Relaxed structures from a DFT study of these cases:
- Al on Ga's site with added F near the interface of amorphous Al2O3 on amorphous InGaZnO4
- Al on Ga's site near the interface of amorphous Al2O3 on amorphous InGaZnO4

They can include metastable forms and reference structures, such as a clean host or a free molecule. Learned potentials proposed many of the starting structures, and made any amorphous part.

A periodic cell (Al53Ga19In20O158Zn20), relaxed in r2SCAN:
270
Lattice="11 0 0 0 11 0 0 0 25.6374" pbc="T T T"
O 7.581 9.487 0.208
O 0.287 9.925 0.235
Ga 8.312 3.758 0.301
In 2.577 3.954 0.49
Zn 6.964 0.257 0.698
Zn 3.557 0.553 0.685
O 5.719 7.19 0.657
In 9.418 9.102 1.037
Ga 5.697 5.301 1.064
O 8.98 5.336 1.079
In 3.587 7.522 1.071
O 1.401 7.732 1.131
O 5.839 3.233 1.164
In 10.96 6.153 1.166
O 3.844 5.393 1.307
O 3.077 2.21 1.647
O 9.09 2.671 1.599
Zn 10.993 2.9 1.634
O 3.341 9.831 1.602
O 0.405 0.977 1.735
Zn 1.466 9.655 1.842
O 0.934 4.478 2.169
O 5.819 0.301 2.352
O 8.775 10.626 2.43
O 9.63 7.556 2.516
Ga 5.784 2.133 2.569
O 6.392 5.558 2.851
Zn 8.442 5.825 2.932
Ga 10.348 0.318 3.074
O 4.289 7.709 3.073
Ga 2.824 2.039 3.443
Zn 8.853 2.893 3.499
O 0.376 9.741 3.478
In 4.245 9.892 3.506
O 1.028 6.72 3.681
O 7.153 2.124 3.809
O 4.58 2.701 3.882
Zn 4.962 4.716 3.947
Ga 1.307 4.879 3.968
Ga 10.719 7.989 3.954
In 7.358 10.944 4.109
O 2.884 0.382 4.187
O 9.364 4.572 4.235
Zn 2.86 7.114 4.24
In 6.03 7.339 4.258
O 1.594 3.014 4.353
O 6.014 9.403 4.449
O 10.085 1.48 4.474
O 3.177 5.187 4.545
O 7.922 6.909 4.974
Zn 1.557 10.191 5.033
O 2.909 8.833 5.087
O 8.748 10.085 5.45
Ga 5.701 2.461 5.492
O 6.154 4.272 5.51
Zn 0.111 2.968 5.665
O 10.64 8.15 5.75
O 6.566 0.924 5.912
O 0.833 4.941 5.897
In 8.292 5.009 5.942
O 4.999 6.837 6.048
In 2.768 4.099 6.393
In 9.745 0.561 6.474
O 4.127 2.397 6.57
In 8.651 8.257 6.557
Zn 0.282 6.577 6.74
O 0.796 10.773 6.723
In 3.834 8.298 6.894
Zn 2.728 0.973 7.01
O 9.718 2.64 7.024
O 1.482 2.559 7.171
O 4.095 10.426 7.201
Zn 5.634 5.394 7.274
O 9.394 6.33 7.363
O 1.712 7.724 7.622
In 6.338 10.856 7.631
O 7.023 8.843 7.74
O 7.441 4.426 7.752
Ga 0.797 9.342 7.919
O 8.418 0.431 8.134
O 3.971 4.555 8.054
In 8.073 2.567 8.512
O 6.052 1.939 8.615
Ga 4.373 2.738 8.552
O 10.102 9.082 8.635
In 0.228 3.053 8.797
O 3.289 1.196 9.042
Zn 8.52 5.517 8.986
O 4.155 8.371 8.983
O 5.892 6.156 9.091
Ga 3.844 10.271 9.094
O 1.941 9.818 9.361
O 10.921 1.13 9.562
Zn 2.242 7.666 9.617
In 6.289 8.161 9.578
O 9.434 3.826 9.65
O 5.638 10.467 9.689
O 1.686 3.909 10.009
In 9.327 10.932 10.001
Zn 1.659 0.608 10.089
Ga 9.956 7.894 10.111
Ga 4.656 5.323 10.169
O 8.307 7.04 10.183
O 0.469 6.926 10.347
O 4.503 3.447 10.372
Zn 6.069 1.271 10.516
O 8.026 1.521 10.562
O 3.233 6.495 10.792
Ga 2.887 3.085 11.259
O 9.633 9.332 11.295
In 1.104 5.29 11.552
O 2.209 1.437 11.707
In 9.159 2.835 11.729
O 5.814 8.539 11.654
O 5.499 5.945 11.774
Zn 7.504 6.244 11.902
Al 4.312 7.518 11.853
O 3.284 9.136 11.902
O 5.183 1.164 12.2
O 0.011 3.516 12.255
Zn 4.951 10.265 12.327
O 8.174 4.545 12.426
O 2.833 4.37 12.564
O 10.06 1.028 12.731
Ga 0.869 1.361 12.968
Ga 9.559 8.881 13.083
O 8.046 7.728 13.214
Ga 2.076 9.268 13.249
O 0.456 8.282 13.331
Zn 4.463 5.061 13.351
O 0.319 5.619 13.497
Ga 5.878 2.031 13.636
O 4.4 7.384 13.586
O 7.738 2.155 13.73
Ga 6.3 8.22 13.756
O 5.853 3.839 13.938
O 1.447 10.842 13.917
O 6.062 10.038 14.05
Al 0.038 3.973 14.065
Al 7.726 4.041 14.06
O 0.998 2.511 14.337
Al 0.574 6.954 14.521
O 9.446 9.899 14.579
In 9.282 1.057 14.761
O 9.414 3.721 14.842
O 2.969 9.121 14.956
O 7.464 5.531 15.101
O 5.304 1.425 15.332
Al 3.751 7.484 15.316
O 4.182 5.658 15.435
O 2.052 6.687 15.364
O 5.838 7.57 15.511
O 10.205 7.209 15.563
Al 1.93 10.416 15.644
Al 6.141 10.874 15.612
O 3.088 3.372 15.831
O 0.67 4.277 16.004
Al 2.495 5.034 16.01
Al 5.853 5.699 15.959
Al 9.844 8.947 16.023
Al 1.428 2.511 16.067
Al 8.657 6.463 16.085
O 7.782 0.295 16.178
O 2.254 0.976 16.296
Al 4.618 2.739 16.4
O 0.449 9.649 16.378
O 10.55 1.851 16.477
O 8.278 8.213 16.494
Al 9.819 3.543 16.664
O 5.777 4.058 16.817
O 5.546 9.752 16.844
Al 6.604 8.239 17.022
O 8.97 5.121 17.22
O 8.097 2.784 17.252
O 3.876 7.671 17.27
O 6.714 6.329 17.49
O 2.725 10.131 17.648
Al 7.312 4.303 17.669
Al 7.897 1.118 17.75
O 2.47 5.248 17.784
O 4.313 1.897 17.912
Al 4.189 9.292 17.86
O 1.561 2.58 18.038
Al 2.644 1.038 18.127
Al 0.974 9.568 18.093
Al 2.731 6.864 18.362
O 10.35 3.502 18.494
Al 10.899 1.772 18.611
Al 1.17 4.298 18.633
O 1.373 7.93 18.567
O 10.216 9.086 18.634
O 6.507 0.519 18.67
O 9.332 0.785 18.732
O 0.898 0.203 18.821
O 6.775 8.486 18.786
O 0.142 5.735 18.944
Al 9.487 5.019 19.244
Al 7.242 6.764 19.213
Al 10.705 7.43 19.317
O 7.517 4.686 19.39
O 8.97 6.807 19.393
Al 5.125 1.494 19.467
O 4.557 9.324 19.64
Al 9.477 10.303 19.68
Al 6.39 9.97 19.821
O 3.346 0.863 19.874
O 3.494 6.713 19.944
O 1.927 4.226 20.326
O 0.465 1.917 20.433
O 5.975 6.366 20.391
O 5.983 2.78 20.463
O 7.996 10.194 20.548
Al 0.985 0.204 20.716
Al 6.176 4.596 20.803
Al 4.869 7.75 20.755
O 5.562 0.336 20.892
O 2.068 9.751 20.852
O 9.806 4.673 20.972
O 0.119 7.474 21.042
Al 3.761 10.457 20.955
Al 2.977 5.459 21.067
O 10.45 10.392 21.101
Al 1.325 2.993 21.465
O 6.213 8.77 21.483
O 4.402 4.564 21.649
Al 6.601 1.639 21.822
Al 0.083 5.768 21.833
Al 1.675 8.171 21.788
O 3.627 8.241 22.006
O 1.856 6.275 22.157
Al 7.601 9.61 22.164
O 8.268 2.325 22.25
O 7.203 4.839 22.317
Al 8.876 4.169 22.395
O 1.014 0.478 22.536
O 2.721 2.44 22.484
O 0.503 3.982 22.644
O 3.874 10.918 22.771
Al 4.157 3.358 22.919
Al 10.624 10.25 22.88
O 6.993 0.098 23.026
O 9.079 9.076 23.004
O 5.621 2.385 23.135
O 9.814 5.928 23.111
Al 2.484 0.854 23.311
O 0.786 8.869 23.284
O 5.04 6.44 23.61
Al 4.159 7.909 23.635
Al 6.594 5.759 23.71
Al 9.299 7.457 23.766
Al 5.355 10.827 23.758
Al 8.707 1.713 23.873
O 10.01 0.535 24.193
O 9.331 3.532 24.192
O 7.596 7.166 24.19
Al 0.115 3.95 24.327
O 5.368 9.121 24.257
O 4.066 3.474 24.684
O 2.842 8.052 24.765
O 2.158 0.545 24.972
Al 5.72 2.639 25.023
Al 1.058 8.404 25.017
O 6.709 4.611 25.097
O 5.205 0.811 25.242
O 7.511 1.957 25.184
O 1.006 5.167 25.213
O 10.282 7.672 25.232
Al 6.572 8.221 25.2
O 0.599 2.591 25.343
Al 0.452 0.758 25.503

A periodic cell (Al53Ga19In20O158Zn20), relaxed in r2SCAN:
270
Lattice="11 0 0 0 11 0 0 0 25.6374" pbc="T T T"
O 7.583 9.479 0.222
O 0.286 9.914 0.242
Ga 8.304 3.752 0.316
In 2.577 3.947 0.495
Zn 6.943 0.247 0.678
Zn 3.555 0.538 0.68
O 5.716 7.185 0.662
Ga 5.698 5.298 1.082
O 8.973 5.329 1.097
In 3.586 7.513 1.079
O 1.397 7.716 1.132
In 9.418 9.086 1.058
O 5.851 3.223 1.177
In 10.955 6.141 1.172
O 3.843 5.386 1.312
O 3.084 2.2 1.64
O 9.086 2.663 1.612
Zn 10.99 2.888 1.643
O 3.35 9.805 1.589
O 0.408 0.965 1.744
Zn 1.473 9.638 1.846
O 0.934 4.467 2.182
O 5.823 0.281 2.343
O 9.648 7.538 2.54
O 8.803 10.591 2.475
Ga 5.806 2.111 2.576
O 6.399 5.551 2.87
Zn 8.451 5.807 2.959
Ga 10.376 0.298 3.099
O 4.306 7.695 3.091
Ga 2.846 2.022 3.438
Zn 8.858 2.872 3.517
O 0.407 9.722 3.501
In 4.283 9.876 3.483
O 1.058 6.713 3.702
O 7.169 2.075 3.823
O 4.6 2.676 3.892
Zn 4.995 4.689 3.983
Ga 1.34 4.87 3.973
Ga 10.739 7.974 3.979
O 2.908 0.352 4.145
In 7.391 10.915 4.144
O 9.351 4.549 4.265
Zn 2.879 7.115 4.271
In 6.039 7.319 4.302
O 1.635 3.002 4.366
O 10.108 1.462 4.497
O 6.035 9.385 4.46
O 3.208 5.184 4.562
O 7.933 6.895 5.016
Zn 1.609 10.187 5.04
O 2.962 8.829 5.128
Ga 5.712 2.416 5.512
O 6.177 4.222 5.534
O 8.773 10.064 5.503
Zn 0.117 2.953 5.664
O 10.659 8.117 5.779
O 0.846 4.908 5.896
O 6.591 0.891 5.951
In 8.276 4.986 5.974
O 5.057 6.82 6.129
In 2.787 4.044 6.38
In 9.772 0.548 6.514
O 4.136 2.329 6.589
In 8.675 8.237 6.614
O 0.831 10.746 6.731
Zn 0.29 6.53 6.751
In 3.871 8.288 6.938
O 9.708 2.638 7.03
Zn 2.734 0.934 7.1
O 1.484 2.526 7.179
O 4.14 10.399 7.305
Zn 5.639 5.394 7.387
O 9.406 6.293 7.4
O 1.743 7.676 7.625
In 6.35 10.82 7.677
O 7.416 4.437 7.806
O 7.032 8.808 7.805
Ga 0.808 9.288 7.896
O 3.982 4.514 8.028
O 8.426 0.414 8.167
In 8.071 2.557 8.521
Ga 4.397 2.726 8.562
O 10.108 9.036 8.609
O 6.059 1.883 8.653
In 0.235 3.058 8.799
Zn 8.526 5.517 9.039
O 4.191 8.327 9.037
O 3.32 1.174 9.113
Ga 3.866 10.22 9.209
O 5.914 6.105 9.282
O 1.947 9.769 9.346
O 10.935 1.111 9.507
Zn 2.254 7.618 9.607
O 9.43 3.812 9.651
In 6.292 8.142 9.659
O 5.682 10.387 9.82
O 1.683 3.91 10.007
In 9.346 10.945 10.029
Zn 1.635 0.532 10.095
Ga 9.978 7.898 10.125
O 8.305 7.072 10.229
O 4.522 3.437 10.388
Ga 4.673 5.305 10.364
O 0.479 6.919 10.374
Zn 6.092 1.267 10.557
O 8.043 1.522 10.591
O 3.229 6.477 10.814
Ga 2.867 3.013 11.195
O 9.762 9.362 11.298
In 1.186 5.327 11.601
O 2.173 1.398 11.686
In 9.181 2.856 11.726
O 3.396 9.266 11.804
O 5.402 5.977 12.031
Zn 7.504 6.282 11.971
Al 4.228 7.502 11.991
O 5.837 8.449 11.965
O 5.192 1.204 12.23
O 10.957 3.662 12.259
O 8.108 4.54 12.389
Zn 4.987 10.305 12.357
O 2.828 4.248 12.531
O 10.107 1.045 12.728
Ga 0.928 1.248 13.02
Ga 9.8 8.931 13.1
O 8.292 7.755 13.202
Ga 2.303 9.088 13.304
Zn 4.342 4.921 13.433
O 0.557 8.259 13.407
O 3.362 7.344 13.495
O 0.572 5.605 13.638
Ga 5.912 2.031 13.67
O 7.771 2.174 13.738
Ga 6.673 8.428 13.753
O 1.544 10.733 13.876
O 5.861 3.838 14
Al 7.742 4.053 14.045
O 6.241 10.184 14.047
Al 0.065 3.979 14.054
O 0.984 2.487 14.329
Al 0.645 6.973 14.649
O 9.502 9.932 14.591
In 9.305 1.069 14.764
O 9.434 3.776 14.829
O 7.475 5.574 15.03
O 3.115 9.222 15.089
O 5.749 7.602 15.226
Al 3.664 7.501 15.313
O 5.318 1.446 15.364
O 4.137 5.688 15.358
O 10.209 7.235 15.613
Al 1.949 10.435 15.62
O 1.988 6.769 15.721
Al 6.184 10.924 15.652
O 3.077 3.394 15.826
Al 5.839 5.685 15.826
Al 1.414 2.51 16.074
O 0.67 4.258 16.066
Al 2.461 5.044 16.078
Al 8.644 6.489 16.051
Al 9.837 8.977 16.065
O 7.827 0.306 16.205
O 2.254 0.986 16.301
Al 4.604 2.756 16.405
O 8.194 8.248 16.359
O 0.481 9.663 16.364
O 10.539 1.862 16.468
Al 9.826 3.564 16.656
O 5.758 4.093 16.771
O 5.536 9.75 16.788
Al 6.52 8.219 16.927
O 8.083 2.796 17.234
O 8.935 5.135 17.186
O 3.969 7.661 17.29
O 6.665 6.387 17.362
Al 7.291 4.309 17.621
O 2.743 10.161 17.708
Al 7.903 1.139 17.764
Al 4.201 9.307 17.848
O 4.304 1.931 17.923
O 2.524 5.209 17.851
Al 2.643 1.048 18.14
O 1.547 2.576 18.054
Al 0.999 9.583 18.076
Al 2.743 6.873 18.332
O 10.325 3.509 18.493
O 10.194 9.092 18.55
O 6.491 0.528 18.644
Al 10.889 1.784 18.631
Al 1.16 4.3 18.638
O 1.381 7.944 18.556
O 6.748 8.499 18.709
O 0.874 0.203 18.828
O 9.325 0.805 18.75
O 0.125 5.744 18.889
Al 7.211 6.785 19.141
Al 9.465 5.042 19.21
O 7.477 4.735 19.33
O 8.949 6.831 19.324
Al 10.703 7.436 19.269
Al 5.125 1.512 19.468
O 4.56 9.343 19.636
Al 9.484 10.296 19.653
Al 6.388 9.967 19.79
O 3.343 0.892 19.889
O 3.465 6.737 19.945
O 1.883 4.241 20.344
O 5.957 6.386 20.345
O 0.45 1.917 20.444
O 5.996 2.801 20.453
O 7.998 10.169 20.512
Al 0.978 0.201 20.716
Al 4.851 7.761 20.742
Al 6.163 4.622 20.785
O 5.574 0.351 20.878
O 9.777 4.708 20.942
O 2.072 9.759 20.851
Al 3.763 10.475 20.946
O 0.114 7.478 21
Al 2.955 5.472 21.058
O 10.449 10.369 21.084
Al 1.301 2.997 21.477
O 6.207 8.773 21.464
O 4.385 4.573 21.634
Al 6.603 1.657 21.819
Al 0.062 5.784 21.811
Al 1.67 8.173 21.773
O 3.62 8.239 22.01
Al 7.596 9.612 22.14
O 1.831 6.278 22.157
O 8.271 2.338 22.253
O 7.196 4.854 22.301
Al 8.88 4.191 22.39
O 1.005 0.474 22.533
O 2.699 2.457 22.5
O 0.441 3.974 22.64
O 3.873 10.931 22.761
Al 4.149 3.371 22.917
Al 10.614 10.243 22.873
O 6.99 0.1 23.009
O 9.066 9.077 22.995
O 5.617 2.4 23.128
O 9.794 5.941 23.091
Al 2.475 0.855 23.308
O 0.773 8.859 23.277
O 5.034 6.434 23.61
Al 4.153 7.904 23.637
Al 6.588 5.755 23.712
Al 5.354 10.825 23.745
Al 9.287 7.462 23.767
Al 8.71 1.722 23.875
O 10.005 0.531 24.191
O 9.318 3.542 24.208
O 7.588 7.162 24.196
Al 0.104 3.938 24.335
O 5.367 9.12 24.254
O 4.065 3.477 24.686
O 2.836 8.045 24.767
O 2.153 0.536 24.969
Al 5.719 2.646 25.023
Al 1.052 8.395 25.015
O 6.701 4.603 25.099
O 5.2 0.811 25.23
O 7.508 1.95 25.184
O 0.999 5.152 25.217
O 10.273 7.664 25.234
Al 6.567 8.219 25.205
O 0.588 2.579 25.348
Al 0.448 0.745 25.508

A periodic cell (Al53Ga19In20O158Zn20, charge +2), relaxed in r2SCAN:
270
Lattice="11 0 0 0 11 0 0 0 25.6374" pbc="T T T"
O 7.569 9.488 0.221
O 0.263 9.914 0.231
Ga 8.291 3.75 0.31
In 2.572 3.947 0.506
O 5.695 7.19 0.642
Zn 6.942 0.259 0.668
Zn 3.535 0.541 0.66
In 9.406 9.086 1.041
Ga 5.69 5.306 1.066
O 8.981 5.316 1.097
In 3.574 7.516 1.063
O 1.389 7.723 1.13
O 5.846 3.228 1.173
In 10.957 6.138 1.163
O 3.838 5.387 1.332
O 3.092 2.192 1.65
O 9.074 2.644 1.598
Zn 10.977 2.884 1.625
O 3.341 9.826 1.6
O 0.414 0.963 1.738
Zn 1.463 9.654 1.817
O 0.939 4.446 2.179
O 5.838 0.281 2.362
O 9.649 7.545 2.521
O 8.797 10.599 2.462
Ga 5.793 2.115 2.565
O 6.404 5.555 2.851
Zn 8.465 5.809 2.944
Ga 10.369 0.302 3.08
O 4.321 7.707 3.068
Ga 2.852 2.011 3.44
Zn 8.859 2.867 3.492
O 0.408 9.731 3.483
In 4.285 9.885 3.479
O 1.046 6.693 3.68
O 7.155 2.104 3.825
O 4.602 2.686 3.898
Zn 4.987 4.697 3.937
Ga 10.753 7.981 3.94
Ga 1.328 4.858 3.967
In 7.382 10.915 4.109
O 2.942 0.373 4.224
O 9.415 4.528 4.235
Zn 2.869 7.108 4.184
In 6.062 7.318 4.251
O 1.67 3.005 4.396
O 10.124 1.466 4.491
O 6.03 9.383 4.482
O 3.216 5.196 4.567
O 7.97 6.867 4.943
Zn 1.592 10.182 5.015
O 2.93 8.809 5.076
Ga 5.771 2.434 5.467
O 6.201 4.248 5.505
O 8.784 10.063 5.456
Zn 0.138 2.945 5.659
O 10.699 8.131 5.748
O 6.638 0.912 5.944
O 0.859 4.905 5.904
In 8.355 4.975 5.933
O 5.125 6.819 6.108
In 2.803 4.039 6.346
In 9.793 0.532 6.473
In 8.704 8.213 6.499
O 4.203 2.385 6.617
Zn 0.322 6.545 6.722
O 0.87 10.751 6.737
In 3.877 8.276 6.835
Zn 2.771 0.924 7.022
O 9.772 2.613 7.054
O 1.55 2.535 7.198
Zn 5.746 5.337 7.245
O 4.177 10.387 7.234
O 9.429 6.304 7.365
O 1.759 7.666 7.627
In 6.402 10.793 7.624
O 7.092 8.785 7.699
O 7.487 4.401 7.75
Ga 0.875 9.3 7.901
O 4.025 4.565 8.045
O 8.468 0.397 8.142
In 8.103 2.531 8.517
Ga 4.434 2.624 8.555
O 6.103 1.838 8.683
O 10.197 9.082 8.66
In 0.253 3.048 8.787
O 4.211 8.258 8.919
Zn 8.58 5.495 9.004
O 3.35 1.116 9.076
Ga 3.919 10.186 9.122
O 6.019 5.979 9.307
In 6.324 8.018 9.443
O 2.029 9.739 9.373
O 0 1.133 9.571
Zn 2.34 7.607 9.597
O 9.441 3.791 9.671
O 5.718 10.298 9.743
Ga 4.429 5.237 9.809
O 1.656 4.012 10.008
In 9.417 10.92 9.979
Zn 1.704 0.512 10.104
O 8.472 7.064 10.208
Ga 10.11 7.952 10.157
O 4.455 3.436 10.339
Zn 6.157 1.103 10.547
O 0.624 6.982 10.455
O 8.084 1.462 10.591
O 3.484 6.467 10.815
Ga 2.822 3.066 11.171
O 9.875 9.409 11.335
O 5.85 8.334 11.554
O 2.17 1.448 11.692
In 9.144 2.828 11.741
In 1.054 5.318 11.66
O 3.47 9.294 11.922
Zn 8.053 6.411 12.025
Al 4.155 7.58 12.031
O 5.253 1.15 12.227
O 10.896 3.663 12.309
O 8.102 4.591 12.391
O 2.744 4.299 12.514
O 5.991 7.199 12.549
Zn 4.971 10.31 12.592
O 10.101 1.027 12.792
Ga 0.926 1.27 13.033
Ga 9.899 9.131 13.167
O 8.473 7.873 13.261
Ga 2.286 9.086 13.374
O 3.305 7.308 13.514
O 0.563 8.301 13.496
Ga 5.918 2.073 13.629
O 7.759 2.24 13.713
O 0.419 5.66 13.681
O 5.787 3.891 13.905
Zn 3.951 4.51 13.874
O 1.586 10.769 13.885
Al 7.711 4.112 14.042
Al 0.013 4.001 14.11
Ga 6.905 8.264 14.128
O 6.249 10.004 14.075
O 0.974 2.521 14.334
Al 0.562 7.008 14.733
O 9.52 9.993 14.722
In 9.284 1.11 14.804
O 9.382 3.79 14.873
O 7.436 5.646 15.01
O 3.15 9.238 15.102
O 5.294 1.43 15.301
Al 3.63 7.501 15.348
O 5.666 7.562 15.369
O 4.086 5.697 15.453
Al 1.988 10.466 15.642
Al 6.152 10.895 15.641
O 3.099 3.441 15.738
O 1.946 6.786 15.75
O 10.175 7.27 15.78
Al 5.806 5.707 15.876
Al 1.375 2.517 16.08
O 0.665 4.273 16.064
Al 8.598 6.498 16.123
O 7.768 0.343 16.194
Al 2.392 5.074 16.154
O 8.048 8.28 16.207
Al 9.828 9.024 16.231
O 2.287 1.036 16.29
O 0.533 9.671 16.344
Al 4.597 2.731 16.396
O 10.531 1.882 16.476
Al 9.772 3.556 16.698
O 5.766 4.074 16.726
O 5.505 9.761 16.814
Al 6.443 8.206 16.998
O 8.896 5.118 17.203
O 8.057 2.791 17.268
O 3.932 7.675 17.34
O 6.68 6.364 17.401
Al 7.259 4.3 17.662
O 2.738 10.198 17.686
Al 7.857 1.133 17.778
O 4.299 1.953 17.921
O 2.503 5.211 17.901
Al 4.175 9.325 17.881
O 1.537 2.594 18.043
Al 1.015 9.602 18.049
Al 2.639 1.075 18.146
Al 2.712 6.884 18.385
O 10.1 9.097 18.375
O 10.305 3.505 18.508
Al 10.865 1.781 18.64
O 1.345 7.972 18.567
O 6.457 0.519 18.653
O 9.304 0.794 18.724
Al 1.136 4.296 18.685
O 6.746 8.491 18.734
O 0.85 0.203 18.809
O 0.1 5.744 18.861
Al 9.445 5.043 19.224
Al 7.196 6.773 19.191
Al 10.684 7.43 19.243
O 8.937 6.844 19.304
O 7.461 4.742 19.36
Al 5.108 1.515 19.484
O 4.543 9.343 19.649
Al 9.454 10.278 19.612
Al 6.364 9.966 19.819
O 3.334 0.896 19.877
O 3.431 6.743 19.985
O 0.436 1.913 20.429
O 1.85 4.244 20.371
O 5.924 6.382 20.364
O 5.979 2.803 20.454
O 7.988 10.17 20.506
Al 0.96 0.192 20.7
Al 6.13 4.618 20.819
Al 4.829 7.761 20.774
O 2.063 9.764 20.831
O 5.555 0.354 20.889
O 9.764 4.72 20.943
O 0.102 7.479 20.97
O 10.447 10.319 21.028
Al 3.747 10.479 20.959
Al 2.929 5.47 21.096
Al 1.267 2.986 21.494
O 6.197 8.778 21.46
O 4.359 4.561 21.649
Al 6.593 1.661 21.828
Al 0.042 5.793 21.819
Al 1.654 8.18 21.768
O 3.598 8.265 22.018
Al 7.584 9.619 22.144
O 8.259 2.347 22.25
O 1.802 6.291 22.176
O 7.18 4.858 22.31
Al 8.868 4.202 22.4
O 0.972 0.471 22.508
O 2.668 2.452 22.507
O 0.406 3.973 22.643
Al 10.591 10.234 22.848
O 3.851 10.94 22.762
Al 4.122 3.357 22.93
O 6.979 0.106 23.007
O 9.056 9.079 22.983
O 5.596 2.394 23.13
O 9.769 5.947 23.086
Al 2.441 0.845 23.301
O 0.756 8.863 23.262
O 5.017 6.45 23.581
Al 4.138 7.921 23.64
Al 6.57 5.768 23.714
Al 5.337 10.841 23.745
Al 9.269 7.466 23.767
Al 8.699 1.727 23.871
O 9.989 0.529 24.173
O 9.303 3.547 24.212
O 7.57 7.176 24.193
Al 0.091 3.936 24.341
O 5.353 9.134 24.25
O 4.05 3.476 24.695
O 2.819 8.059 24.765
O 2.127 0.524 24.96
Al 5.706 2.647 25.024
Al 1.034 8.398 25.003
O 6.687 4.616 25.099
O 5.19 0.814 25.238
O 7.494 1.956 25.177
O 0.997 5.147 25.218
O 10.266 7.661 25.224
Al 6.552 8.234 25.2
O 0.576 2.572 25.343
Al 0.424 0.742 25.496
